Relaxed structures: R-3m NaRhO2(0001) on P63mc AlN(0001)A

4 cells of NaRhO2(0001) on 4 of AlN(0001)A, with [11-20] along [11-20]; the film is strained by −0.3% and −0.3% in the plane and +0.5% along its normal. The learned potential PET-MAD placed the film on the substrate, for up to three pairs of terminations. DFT then relaxed up to 6 Å on each side of the interface, with the rest of the substrate held and the rest of the film rigid, and the same atoms of each slab alone.

The interface (36 Al, 36 N, 16 Na, 32 O and 16 Rh atoms), relaxed in r2SCAN+rVV10:
136
Lattice="6.2031 0 0 -3.1016 5.3721 0 0 0 56" pbc="T T F"
Al -1.546 2.681 6.982
N 4.655 1.018 7.825
N -0.107 3.517 7.827
N 3.211 3.513 7.829
N 1.551 0.893 8.065
Al 1.553 4.474 8.229
Al 0.09 1.737 8.585
Al 3.015 1.736 8.584
Al -1.551 4.574 8.584
N 1.552 4.478 10.244
N -0.014 1.797 10.447
N 3.109 1.798 10.448
N -1.55 4.465 10.446
Al 1.548 0.896 11
Al 4.65 0.883 10.983
Al 0.013 3.588 10.982
Al 3.09 3.588 10.984
N 1.551 0.895 12.877
N 4.652 0.895 12.877
N 0 3.581 12.877
N 3.102 3.581 12.877
Al 0 1.791 13.466
Al 3.102 1.791 13.466
Al -1.551 4.477 13.466
Al 1.551 4.477 13.466
N 0 1.791 15.363
N 3.102 1.791 15.363
N -1.551 4.477 15.363
N 1.551 4.477 15.363
Al 1.551 0.895 15.952
Al 4.652 0.895 15.952
Al 0 3.581 15.952
Al 3.102 3.581 15.952
N 1.551 0.895 17.849
N 4.652 0.895 17.849
N 0 3.581 17.849
N 3.102 3.581 17.849
Al 0 1.791 18.438
Al 3.102 1.791 18.438
Al -1.551 4.477 18.438
Al 1.551 4.477 18.438
N 0 1.791 20.335
N 3.102 1.791 20.335
N -1.551 4.477 20.335
N 1.551 4.477 20.335
Al 1.551 0.895 20.924
Al 4.652 0.895 20.924
Al 0 3.581 20.924
Al 3.102 3.581 20.924
N 1.551 0.895 22.821
N 4.652 0.895 22.821
N 0 3.581 22.821
N 3.102 3.581 22.821
Al -0.008 1.782 23.41
Al 3.109 1.782 23.41
Al -1.551 4.48 23.448
Al 1.551 4.491 23.4
N -0.008 1.77 25.284
N 3.11 1.77 25.283
N 1.551 4.509 25.261
N -1.551 4.489 25.419
Al 1.551 0.973 25.884
Al 0.094 3.541 25.872
Al 3.007 3.541 25.873
Al 4.652 0.887 26.032
Al -1.552 4.395 27.6
N -0.007 3.535 27.691
N 3.107 3.537 27.69
N 1.552 0.889 27.851
N 4.653 1.025 27.901
Al -0.005 1.899 28.389
Al 3.109 1.901 28.386
Na 0.26 4.955 29.288
Na 2.839 4.953 29.287
O 0.009 1.648 30.398
O 3.092 1.648 30.399
O -1.551 4.279 30.56
O 1.55 4.236 30.7
Rh 1.55 0.72 31.503
Rh 4.652 0.72 31.543
Rh -0.009 3.389 31.582
Rh 3.109 3.389 31.582
O 1.55 2.477 32.589
O 4.652 2.48 32.573
O -0.007 5.214 32.581
O 3.108 5.214 32.581
Na 0.001 1.609 34.101
Na 3.099 1.609 34.102
Na -1.551 4.292 34.094
Na 1.55 4.29 34.093
O 1.55 0.711 35.597
O 4.652 0.711 35.597
O 0 3.397 35.597
O 3.101 3.397 35.597
Rh 1.549 2.504 36.632
Rh 4.651 2.504 36.632
Rh -0.002 5.19 36.632
Rh 3.1 5.19 36.632
O -0.001 1.61 37.669
O 3.1 1.61 37.669
O -1.552 4.296 37.669
O 1.55 4.296 37.669
Na 1.55 0.713 39.17
Na 4.651 0.713 39.17
Na -0.001 3.399 39.17
Na 3.101 3.399 39.17
O 1.55 2.502 40.673
O 4.652 2.502 40.673
O 0 5.188 40.673
O 3.101 5.188 40.673
Rh -0.002 1.608 41.707
Rh 3.1 1.608 41.707
Rh -1.552 4.294 41.707
Rh 1.549 4.294 41.707
O 1.55 0.714 42.744
O 4.651 0.714 42.744
O -0.001 3.4 42.744
O 3.1 3.4 42.744
Na 1.551 2.505 44.237
Na 4.652 2.505 44.237
Na 0.001 5.189 44.231
Na 3.103 5.189 44.231
O -0.003 1.593 45.723
O 3.098 1.593 45.723
O -1.554 4.312 45.709
O 1.548 4.312 45.709
Rh -0.003 3.394 46.735
Rh 3.099 3.394 46.735
Rh 1.548 0.725 46.782
Rh 4.649 0.725 46.782
O 1.548 2.517 47.761
O 4.65 2.517 47.761
O -0.003 5.179 47.813
O 3.099 5.179 47.813
Na -1.55 4.263 49.103
Na 1.551 4.263 49.103

The strained slab of R-3m NaRhO2(0001) alone (16 Na, 32 O and 16 Rh atoms), relaxed in r2SCAN+rVV10:
64
Lattice="6.2031 0 0 -3.1016 5.3721 0 0 0 33.6" pbc="T T F"
Na -0.002 5.196 6.865
Na 3.099 5.196 6.866
O -1.553 4.296 8.143
O 1.548 4.296 8.143
O -0.003 1.595 8.177
O 3.099 1.596 8.177
Rh 1.548 0.715 9.19
Rh 4.65 0.715 9.19
Rh -0.003 3.383 9.162
Rh 3.099 3.383 9.162
O 1.548 2.508 10.203
O 4.65 2.508 10.203
O -0.003 5.172 10.214
O 3.099 5.172 10.214
Na -0.003 1.6 11.717
Na 3.099 1.6 11.717
Na -1.554 4.289 11.717
Na 1.548 4.288 11.717
O 1.548 0.706 13.226
O 4.649 0.706 13.226
O -0.003 3.392 13.226
O 3.099 3.392 13.226
Rh 1.547 2.498 14.26
Rh 4.648 2.498 14.26
Rh -0.004 5.184 14.26
Rh 3.097 5.184 14.26
O -0.003 1.604 15.297
O 3.098 1.604 15.297
O -1.554 4.29 15.297
O 1.547 4.29 15.297
Na 1.547 0.707 16.799
Na 4.649 0.707 16.799
Na -0.003 3.393 16.799
Na 3.098 3.393 16.799
O 1.548 2.496 18.301
O 4.649 2.496 18.301
O -0.003 5.183 18.301
O 3.099 5.183 18.301
Rh -0.004 1.603 19.336
Rh 3.097 1.603 19.336
Rh -1.555 4.289 19.336
Rh 1.547 4.289 19.336
O 1.547 0.709 20.373
O 4.649 0.709 20.373
O -0.003 3.395 20.373
O 3.098 3.395 20.373
Na 1.548 2.499 21.865
Na 4.65 2.499 21.865
Na -0.001 5.183 21.86
Na 3.1 5.183 21.86
O -1.556 4.307 23.338
O 1.546 4.307 23.338
O -0.006 1.587 23.352
O 3.096 1.587 23.352
Rh 1.545 0.719 24.411
Rh 4.647 0.719 24.411
Rh -0.005 3.389 24.363
Rh 3.096 3.389 24.363
O 1.546 2.512 25.39
O 4.647 2.512 25.39
O -0.005 5.173 25.441
O 3.097 5.173 25.441
Na -1.553 4.258 26.732
Na 1.549 4.258 26.732

The interface (36 Al, 36 N, 16 Na, 32 O and 16 Rh atoms), relaxed in r2SCAN+rVV10:
136
Lattice="6.2031 0 0 -3.1016 5.3721 0 0 0 57.6" pbc="T T F"
N 1.55 0.866 6.991
N -0.026 3.592 6.991
N 3.122 3.594 6.988
Al -1.552 4.475 7.438
Al 0.213 1.912 7.524
Al 2.885 1.915 7.523
Al 1.548 4.227 7.523
N -0.023 1.776 9.379
N 3.123 1.777 9.377
N -1.551 4.476 9.407
N 1.55 4.501 9.377
Al 1.55 0.866 9.953
Al 4.651 0.894 9.979
Al -0.026 3.595 9.953
Al 3.126 3.595 9.953
N 1.551 0.895 11.85
N 4.652 0.895 11.85
N 0 3.581 11.85
N 3.102 3.581 11.85
Al 0 1.791 12.438
Al 3.102 1.791 12.438
Al -1.551 4.477 12.438
Al 1.551 4.477 12.438
N 0 1.791 14.336
N 3.102 1.791 14.336
N -1.551 4.477 14.336
N 1.551 4.477 14.336
Al 1.551 0.895 14.924
Al 4.652 0.895 14.924
Al 0 3.581 14.924
Al 3.102 3.581 14.924
N 1.551 0.895 16.821
N 4.652 0.895 16.821
N 0 3.581 16.821
N 3.102 3.581 16.821
Al 0 1.791 17.41
Al 3.102 1.791 17.41
Al -1.551 4.477 17.41
Al 1.551 4.477 17.41
N 0 1.791 19.307
N 3.102 1.791 19.307
N -1.551 4.477 19.307
N 1.551 4.477 19.307
Al 1.551 0.895 19.896
Al 4.652 0.895 19.896
Al 0 3.581 19.896
Al 3.102 3.581 19.896
N 1.551 0.895 21.793
N 4.652 0.895 21.793
N 0 3.581 21.793
N 3.102 3.581 21.793
Al 0 1.791 22.382
Al 3.102 1.791 22.382
Al -1.551 4.477 22.382
Al 1.551 4.477 22.382
N 0.029 1.774 24.287
N 3.079 1.774 24.288
N -1.547 4.505 24.288
N 1.554 4.475 24.289
Al 4.656 0.924 24.808
Al -0.023 3.564 24.808
Al 3.13 3.565 24.806
Al 1.554 0.894 25.033
N 4.66 0.875 26.679
N 0.021 3.585 26.679
N 3.091 3.588 26.676
Al 1.555 4.474 26.843
N 1.557 0.891 27.151
Al -0.174 1.891 27.522
Al 3.293 1.9 27.51
Al -1.55 4.256 27.51
N -1.535 2.676 28.661
Na 4.109 1.339 30.674
Na -0.655 3.83 30.674
O 0.961 4.817 32.048
O -0.571 2.12 32.101
O 2.535 2.116 32.108
O -2.116 4.805 32.108
Rh 2.523 0.334 33.09
Rh 5.636 0.325 33.07
Rh 0.986 3.014 33.07
Rh 4.075 3.019 33.1
O 0.97 1.23 34.114
O 4.088 1.218 34.117
O -0.562 3.909 34.117
O 2.521 3.916 34.108
Na -0.571 2.12 35.624
Na 2.532 2.119 35.624
Na -2.12 4.806 35.624
Na 0.981 4.806 35.624
O 2.532 0.329 37.136
O 5.634 0.329 37.136
O 0.981 3.015 37.136
O 4.083 3.015 37.136
Rh 0.979 1.224 38.171
Rh 4.081 1.224 38.171
Rh -0.572 3.91 38.171
Rh 2.53 3.91 38.171
O -0.573 2.12 39.208
O 2.529 2.12 39.208
O -2.123 4.806 39.208
O 0.978 4.806 39.208
Na 2.53 0.329 40.71
Na 5.632 0.329 40.71
Na 0.98 3.015 40.71
Na 4.081 3.015 40.71
O 0.981 1.224 42.212
O 4.083 1.224 42.212
O -0.57 3.91 42.212
O 2.532 3.91 42.212
Rh -0.572 2.119 43.247
Rh 2.53 2.119 43.247
Rh -2.123 4.805 43.247
Rh 0.979 4.805 43.247
O 2.529 0.33 44.284
O 5.631 0.33 44.284
O 0.978 3.016 44.284
O 4.08 3.016 44.284
Na 0.979 1.226 45.776
Na 4.083 1.226 45.771
Na -0.569 3.912 45.771
Na 2.53 3.912 45.776
O -0.588 2.127 47.248
O 0.963 4.813 47.248
O 2.543 2.11 47.262
O -2.11 4.796 47.262
Rh 2.519 0.333 48.322
Rh 5.635 0.325 48.274
Rh 0.983 3.011 48.274
Rh 4.07 3.019 48.322
O 0.967 1.23 49.301
O 2.518 3.916 49.301
O 4.09 1.218 49.352
O -0.563 3.904 49.352
Na -0.543 2.105 50.643
Na 1.008 4.791 50.643
